Relaxed structures: P63/mmc Ru(0001) on Pa-3 PdSb2(111)

12 cells of Ru(0001) on 1 of PdSb2(111), with [1-100] along [10-1]; the film is strained by −1.8% and −1.8% in the plane and +1.0% along its normal. The learned potential PET-MAD placed the film on the substrate, for up to three pairs of terminations. DFT then relaxed up to 6 Å on each side of the interface, with the rest of the substrate held and the rest of the film rigid, and the same atoms of each slab alone.

The interface (Pd16Ru72Sb32), relaxed in r2SCAN+rVV10:
120
Lattice="9.185 0 0 -4.5925 7.9545 0 0 0 40.32" pbc="T T F"
Sb 6.09 0.186 6.972
Sb 1.696 2.577 6.975
Sb 5.968 5.168 6.978
Sb -1.052 1.977 8.059
Sb 3.392 6.056 8.06
Sb -2.348 7.867 8.053
Sb 4.59 2.656 8.47
Pd 4.653 0.016 9.283
Pd 2.276 3.918 9.282
Pd 6.846 4.018 9.287
Pd -4.588 7.952 9.544
Sb -0.002 5.303 9.738
Sb 6.844 0.011 10.787
Sb 1.187 2.019 10.788
Sb 5.75 5.913 10.79
Sb 3.508 0.651 11.66
Sb 6.868 2.705 11.662
Sb 3.401 4.589 11.661
Sb 0 5.303 12.628
Pd 0 2.651 13.081
Pd 4.593 2.651 13.081
Pd -2.296 6.629 13.081
Pd 2.296 6.629 13.081
Sb 0 0 13.534
Sb 5.753 0.67 14.482
Sb 2.296 2.637 14.482
Sb 5.728 4.647 14.482
Sb -1.135 3.307 15.43
Sb 2.296 5.318 15.43
Sb -1.161 7.284 15.43
Sb -4.589 7.951 16.384
Pd 2.312 1.317 16.825
Pd 6.894 1.345 16.832
Pd -0.003 5.307 16.784
Pd 4.574 5.297 16.833
Sb 4.583 2.653 17.397
Sb 1.114 3.281 18.165
Sb -2.317 5.343 18.164
Sb 1.206 7.276 18.168
Sb 2.268 0.046 19.226
Sb 8.017 1.925 19.244
Sb 3.503 5.963 19.255
Sb 4.59 2.644 20.411
Pd -2.3 3.996 20.444
Pd 0.023 7.944 20.449
Pd 2.276 3.95 20.453
Pd 0.01 -0.001 20.57
Sb -0.001 5.299 20.621
Ru 3.077 5.327 22.745
Ru 3.045 0.003 22.756
Ru 5.367 1.3 22.761
Ru 0.777 1.351 22.761
Ru -1.519 2.635 22.751
Ru 3.038 2.649 22.76
Ru 0.789 3.936 22.792
Ru 5.376 3.995 22.754
Ru -1.578 5.297 22.792
Ru -3.806 6.607 22.768
Ru 0.787 6.673 22.787
Ru 3.036 7.952 22.767
Ru 2.295 1.327 24.84
Ru 6.894 1.327 24.84
Ru -0.001 2.642 24.846
Ru 4.595 5.301 24.832
Ru -2.3 6.637 24.849
Ru 2.304 6.628 24.843
Ru -4.592 7.953 24.826
Ru 4.587 0.001 24.852
Ru 4.592 2.649 24.858
Ru 2.309 3.986 24.854
Ru 6.89 3.967 24.854
Ru -0.001 5.3 24.865
Ru 0.767 1.322 26.998
Ru 5.356 1.319 26.984
Ru 3.059 2.646 26.988
Ru 7.654 2.645 27.003
Ru 0.766 3.97 26.992
Ru 5.358 3.975 26.989
Ru -1.534 5.297 26.992
Ru 3.066 5.3 26.998
Ru 0.768 6.627 26.995
Ru 5.355 6.622 26.99
Ru -1.533 7.952 27.002
Ru 3.059 7.95 26.992
Ru 2.296 1.321 29.167
Ru 6.889 1.321 29.167
Ru 0 2.647 29.167
Ru 4.593 2.647 29.167
Ru 2.296 3.972 29.167
Ru 6.889 3.972 29.167
Ru 0 5.298 29.167
Ru 4.593 5.298 29.167
Ru -2.296 6.624 29.167
Ru 2.297 6.624 29.167
Ru 0 7.95 29.167
Ru 4.593 7.95 29.167
Ru 0.766 1.32 31.332
Ru 5.359 1.32 31.332
Ru 3.062 2.646 31.332
Ru 7.655 2.646 31.332
Ru 0.766 3.971 31.332
Ru 5.359 3.971 31.332
Ru -1.53 5.297 31.332
Ru 3.062 5.297 31.332
Ru 0.766 6.623 31.332
Ru 5.359 6.623 31.332
Ru -1.53 7.949 31.332
Ru 3.062 7.949 31.332
Ru 2.298 1.322 33.405
Ru 6.89 1.322 33.405
Ru 0.002 2.647 33.405
Ru 4.594 2.647 33.405
Ru -2.295 3.973 33.405
Ru 2.298 3.973 33.405
Ru 0.002 5.299 33.405
Ru 4.594 5.299 33.405
Ru -2.295 6.625 33.405
Ru 2.298 6.625 33.405
Ru -4.591 7.95 33.405
Ru 0.002 7.95 33.405

The strained slab of P63/mmc Ru(0001) alone (Ru72), relaxed in r2SCAN+rVV10:
72
Lattice="9.185 0 0 -4.5925 7.9545 0 0 0 24" pbc="T T F"
Ru 0.758 1.316 6.673
Ru 5.35 1.316 6.673
Ru 3.054 2.642 6.673
Ru 7.646 2.642 6.673
Ru 0.758 3.967 6.673
Ru 5.35 3.968 6.673
Ru -1.539 5.293 6.673
Ru 3.054 5.293 6.673
Ru 0.758 6.619 6.673
Ru 5.35 6.619 6.673
Ru -1.538 7.945 6.673
Ru 3.054 7.945 6.673
Ru 2.293 1.324 8.745
Ru 6.886 1.324 8.745
Ru -0.003 2.65 8.745
Ru 4.59 2.65 8.745
Ru 2.293 3.976 8.745
Ru 6.886 3.976 8.745
Ru -0.003 5.301 8.745
Ru 4.59 5.301 8.745
Ru -2.299 6.627 8.745
Ru 2.293 6.627 8.745
Ru -0.003 7.953 8.745
Ru 4.59 7.953 8.745
Ru 0.76 1.32 10.891
Ru 5.353 1.32 10.891
Ru 3.056 2.646 10.891
Ru 7.649 2.646 10.891
Ru 0.76 3.972 10.891
Ru 5.353 3.971 10.891
Ru -1.536 5.297 10.891
Ru 3.056 5.297 10.891
Ru 0.76 6.623 10.891
Ru 5.353 6.623 10.891
Ru -1.536 7.949 10.891
Ru 3.056 7.949 10.891
Ru 2.292 1.322 13.068
Ru 6.884 1.322 13.068
Ru -0.004 2.647 13.068
Ru 4.588 2.647 13.068
Ru 2.292 3.973 13.068
Ru 6.884 3.973 13.068
Ru -0.005 5.299 13.068
Ru 4.588 5.299 13.068
Ru -2.301 6.625 13.068
Ru 2.292 6.625 13.068
Ru -0.004 7.95 13.068
Ru 4.588 7.95 13.068
Ru 0.761 1.321 15.233
Ru 5.354 1.321 15.233
Ru 3.058 2.647 15.233
Ru 7.65 2.647 15.233
Ru 0.762 3.972 15.233
Ru 5.354 3.972 15.233
Ru -1.535 5.298 15.233
Ru 3.058 5.298 15.233
Ru 0.761 6.624 15.233
Ru 5.354 6.624 15.233
Ru -1.535 7.949 15.233
Ru 3.058 7.949 15.233
Ru 2.293 1.322 17.306
Ru 6.886 1.322 17.306
Ru -0.003 2.648 17.306
Ru 4.59 2.648 17.306
Ru 2.293 3.974 17.306
Ru 6.886 3.974 17.306
Ru -0.003 5.3 17.306
Ru 4.59 5.3 17.306
Ru -2.299 6.625 17.306
Ru 2.293 6.625 17.306
Ru -0.003 7.951 17.306
Ru 4.589 7.951 17.306

The interface (Pd16Ru72Sb32), relaxed in r2SCAN+rVV10:
120
Lattice="9.185 0 0 -4.5925 7.9545 0 0 0 40.32" pbc="T T F"
Sb 4.591 7.948 6.935
Pd 2.242 1.285 7.505
Pd 6.946 1.292 7.501
Pd 0.001 5.296 7.509
Pd 4.586 5.36 7.505
Sb 4.593 2.645 7.585
Sb 1.282 3.394 8.665
Sb -2.289 5.144 8.661
Sb 1.008 7.361 8.663
Sb -1.029 2.019 9.679
Sb 3.358 6.056 9.683
Sb -2.326 7.831 9.683
Sb 4.593 2.652 10.457
Pd 0.002 0.001 11.128
Pd 4.586 0.011 11.082
Pd 2.312 3.98 11.081
Pd 6.884 3.965 11.081
Sb 0.001 5.303 11.535
Sb 1.135 1.996 12.483
Sb -3.432 5.973 12.483
Sb 2.296 7.94 12.483
Sb 3.457 0.655 13.431
Sb 6.889 2.666 13.431
Sb 3.432 4.633 13.431
Sb 0 5.303 14.379
Pd 0 2.651 14.832
Pd 4.593 2.651 14.832
Pd -2.296 6.629 14.832
Pd 2.296 6.629 14.832
Sb 0 0 15.285
Sb 5.701 0.653 16.233
Sb 2.311 2.701 16.238
Sb 5.794 4.59 16.234
Sb -1.111 3.244 17.237
Sb 2.257 5.359 17.201
Sb -1.159 7.226 17.195
Sb -4.521 7.87 18.098
Pd 6.828 1.224 18.537
Pd 2.347 1.407 18.502
Pd 4.673 5.225 18.516
Pd -0.053 5.258 18.756
Sb 4.696 2.621 19.542
Sb 1.145 3.352 20.289
Sb 0.988 7.259 20.304
Sb -2.284 5.103 20.353
Sb 2.654 0.169 20.688
Sb 8.201 1.321 20.698
Sb 3.389 5.443 20.696
Ru 4.534 0.068 22.714
Ru 4.546 2.703 22.72
Ru 2.23 4.021 22.721
Ru 9.128 0.05 22.821
Ru -0.061 2.715 22.809
Ru 6.823 4.014 22.789
Ru -0.07 5.347 22.75
Ru -2.377 6.637 22.801
Ru 2.219 6.7 22.765
Ru 2.224 1.411 22.871
Ru 6.815 1.387 22.866
Ru 4.573 5.348 22.907
Ru 0.688 6.673 24.841
Ru 3.001 0.058 24.889
Ru 7.586 0.05 24.894
Ru 0.701 1.382 24.91
Ru 5.27 1.383 24.89
Ru 3.018 2.727 24.883
Ru 7.591 2.704 24.913
Ru 5.304 4.003 24.911
Ru 0.709 4.054 24.87
Ru -1.574 5.343 24.87
Ru 3 5.36 24.897
Ru 5.307 6.689 24.936
Ru 4.539 0.051 27.023
Ru 9.122 0.059 27.041
Ru 2.241 1.387 27.029
Ru 6.824 1.383 27.031
Ru -0.055 2.719 27.027
Ru 4.534 2.706 27.04
Ru 2.234 4.032 27.025
Ru 6.834 4.04 27.032
Ru -0.056 5.364 27.039
Ru 4.531 5.359 27.037
Ru -2.35 6.683 27.034
Ru 2.231 6.689 27.028
Ru 3.003 0.058 29.205
Ru 7.595 0.058 29.205
Ru 0.707 1.384 29.205
Ru 5.299 1.384 29.205
Ru 3.003 2.71 29.205
Ru 7.595 2.71 29.205
Ru 0.707 4.035 29.205
Ru 5.299 4.035 29.205
Ru -1.59 5.361 29.205
Ru 3.003 5.361 29.205
Ru 0.707 6.687 29.205
Ru 5.299 6.687 29.205
Ru 4.533 0.059 31.37
Ru 9.126 0.059 31.37
Ru 2.237 1.385 31.37
Ru 6.829 1.385 31.37
Ru -0.059 2.711 31.37
Ru 4.533 2.711 31.37
Ru 2.237 4.036 31.37
Ru 6.829 4.036 31.37
Ru -0.059 5.362 31.37
Ru 4.533 5.362 31.37
Ru -2.356 6.688 31.37
Ru 2.237 6.688 31.37
Ru 3.004 0.059 33.444
Ru 7.597 0.059 33.444
Ru 0.708 1.385 33.444
Ru 5.301 1.385 33.444
Ru 3.004 2.711 33.444
Ru 7.597 2.711 33.444
Ru 0.708 4.036 33.444
Ru 5.301 4.036 33.444
Ru -1.588 5.362 33.444
Ru 3.004 5.362 33.444
Ru 0.708 6.688 33.444
Ru 5.301 6.688 33.444

The interface (Pd16Ru72Sb32), relaxed in r2SCAN+rVV10:
120
Lattice="9.185 0 0 -4.5925 7.9545 0 0 0 40.32" pbc="T T F"
Sb 4.592 2.646 6.513
Sb 5.964 0.218 7.588
Sb 1.8 2.673 7.59
Sb 6.013 5.05 7.588
Sb 2.26 0.014 8.611
Sb 8.041 1.937 8.607
Sb 3.488 5.994 8.61
Sb 4.592 2.649 9.391
Pd 4.602 0.011 9.937
Pd 2.307 3.967 9.935
Pd 6.877 3.971 9.937
Pd 0.008 0 10.067
Sb 0.001 5.301 10.369
Sb 1.158 2.018 11.374
Sb -3.424 5.941 11.373
Sb 2.273 7.941 11.37
Sb 3.465 0.652 12.297
Sb 6.889 2.665 12.296
Sb 3.424 4.628 12.298
Sb 0 5.303 13.244
Pd 0 2.651 13.697
Pd 4.593 2.651 13.697
Pd -2.296 6.629 13.697
Pd 2.296 6.629 13.697
Sb 0 0 14.15
Sb 5.753 0.67 15.098
Sb 2.296 2.637 15.098
Sb 5.728 4.647 15.098
Sb -1.135 3.307 16.046
Sb 2.296 5.318 16.046
Sb -1.161 7.284 16.046
Sb 4.589 7.953 17
Pd 2.298 1.331 17.439
Pd 6.882 1.326 17.448
Pd -0.004 5.306 17.389
Pd 4.594 5.295 17.45
Sb 4.583 2.649 17.973
Sb 1.095 3.321 18.798
Sb -2.274 5.328 18.799
Sb 1.174 7.243 18.802
Sb 2.293 0.005 19.829
Sb 8.032 1.966 19.858
Sb 3.455 5.95 19.858
Sb 4.577 2.622 20.952
Pd -2.301 3.985 20.997
Pd 2.262 3.96 21.005
Pd 0.006 7.906 21.004
Pd -4.581 7.941 21.077
Ru 0.778 1.334 23.216
Ru 5.365 1.264 23.232
Ru 3.026 2.616 23.232
Ru 7.667 2.613 23.203
Ru 0.739 3.943 23.215
Ru 5.368 3.966 23.23
Ru -1.532 5.285 23.213
Ru 3.064 5.304 23.199
Ru 0.762 6.581 23.214
Ru 5.375 6.559 23.22
Ru -1.561 7.916 23.209
Ru 3.011 7.919 23.214
Ru 2.282 1.29 25.299
Ru 6.888 1.295 25.292
Ru -0.002 2.622 25.293
Ru 4.584 2.618 25.315
Ru 6.891 3.948 25.29
Ru 2.284 3.958 25.289
Ru -0.01 5.27 25.312
Ru 4.581 5.277 25.293
Ru -2.304 6.595 25.289
Ru 2.287 6.6 25.285
Ru -0.011 7.915 25.291
Ru 4.587 7.925 25.285
Ru 0.755 1.293 27.449
Ru 5.349 1.29 27.44
Ru 3.05 2.618 27.441
Ru 7.643 2.614 27.448
Ru 0.758 3.94 27.446
Ru 5.351 3.943 27.442
Ru -1.542 5.267 27.445
Ru 3.055 5.27 27.444
Ru 0.76 6.596 27.445
Ru 5.348 6.593 27.443
Ru 3.051 7.919 27.442
Ru -1.542 7.921 27.451
Ru 2.287 1.291 29.617
Ru 6.879 1.291 29.617
Ru -0.01 2.617 29.617
Ru 4.583 2.617 29.617
Ru 2.287 3.943 29.617
Ru 6.879 3.943 29.617
Ru -0.01 5.268 29.617
Ru 4.583 5.268 29.617
Ru -2.306 6.594 29.617
Ru 2.287 6.594 29.617
Ru -0.01 7.92 29.617
Ru 4.583 7.92 29.617
Ru 0.756 1.29 31.782
Ru 5.349 1.29 31.782
Ru 3.053 2.616 31.782
Ru 7.645 2.616 31.782
Ru 0.756 3.942 31.782
Ru 5.349 3.942 31.782
Ru -1.54 5.267 31.782
Ru 3.053 5.267 31.782
Ru 0.756 6.593 31.782
Ru 5.349 6.593 31.782
Ru -1.54 7.919 31.782
Ru 3.053 7.919 31.782
Ru 2.288 1.292 33.855
Ru 6.881 1.292 33.855
Ru -0.008 2.618 33.855
Ru 4.584 2.618 33.855
Ru 2.288 3.943 33.855
Ru 6.881 3.943 33.855
Ru -0.008 5.269 33.855
Ru 4.584 5.269 33.855
Ru -2.304 6.595 33.855
Ru 2.288 6.595 33.855
Ru -0.008 7.92 33.855
Ru 4.584 7.92 33.855
